Relaxed crystal structures

Mo2S (P4/nmm), relaxed in r2SCAN:
{"group": "P4/nmm", "origin": 2, "cell": {"a": 3.178, "c": 9.953}, "sites": [["Mo", "2c", 0.25, 0.25, 0.0712], ["Mo", "2c", 0.25, 0.25, 0.7632], ["S", "2c", 0.25, 0.25, 0.3443]]}

Mo2Co (I4/mcm), relaxed in PBEsol:
{"group": "I4/mcm", "cell": {"a": 5.878, "c": 4.727}, "sites": [["Co", "4a", 0, 0, 0.25], ["Mo", "8h", 0.1563, 0.6563, 0]]}

Mo2O (C2/m), relaxed in r2SCAN:
{"group": "I2/m", "cell": {"a": 4.361, "b": 4.286, "c": 7.832, "beta": 94.74}, "sites": [["Mo", "4i", 0.2234, 0, 0.1439], ["Mo", "4i", 0.7489, 0, 0.404], ["O", "4i", 0.7139, 0, 0.1276]]}

Mo2I (P-3m1), relaxed in r2SCAN:
{"group": "P-3m1", "cell": {"a": 4.433, "c": 3.376}, "sites": [["I", "1a", 0, 0, 0], ["Mo", "2d", "1/3", "2/3", 0.4347]]}

Mo2Ru (I4/mmm), relaxed in r2SCAN:
{"group": "I4/mmm", "cell": {"a": 3.138, "c": 9.235}, "sites": [["Ru", "2a", 0, 0, 0], ["Mo", "4e", 0, 0, 0.3276]]}

Mo2Tc (I4/mmm), relaxed in r2SCAN:
{"group": "I4/mmm", "cell": {"a": 3.126, "c": 9.35}, "sites": [["Tc", "2a", 0, 0, 0], ["Mo", "4e", 0, 0, 0.3316]]}
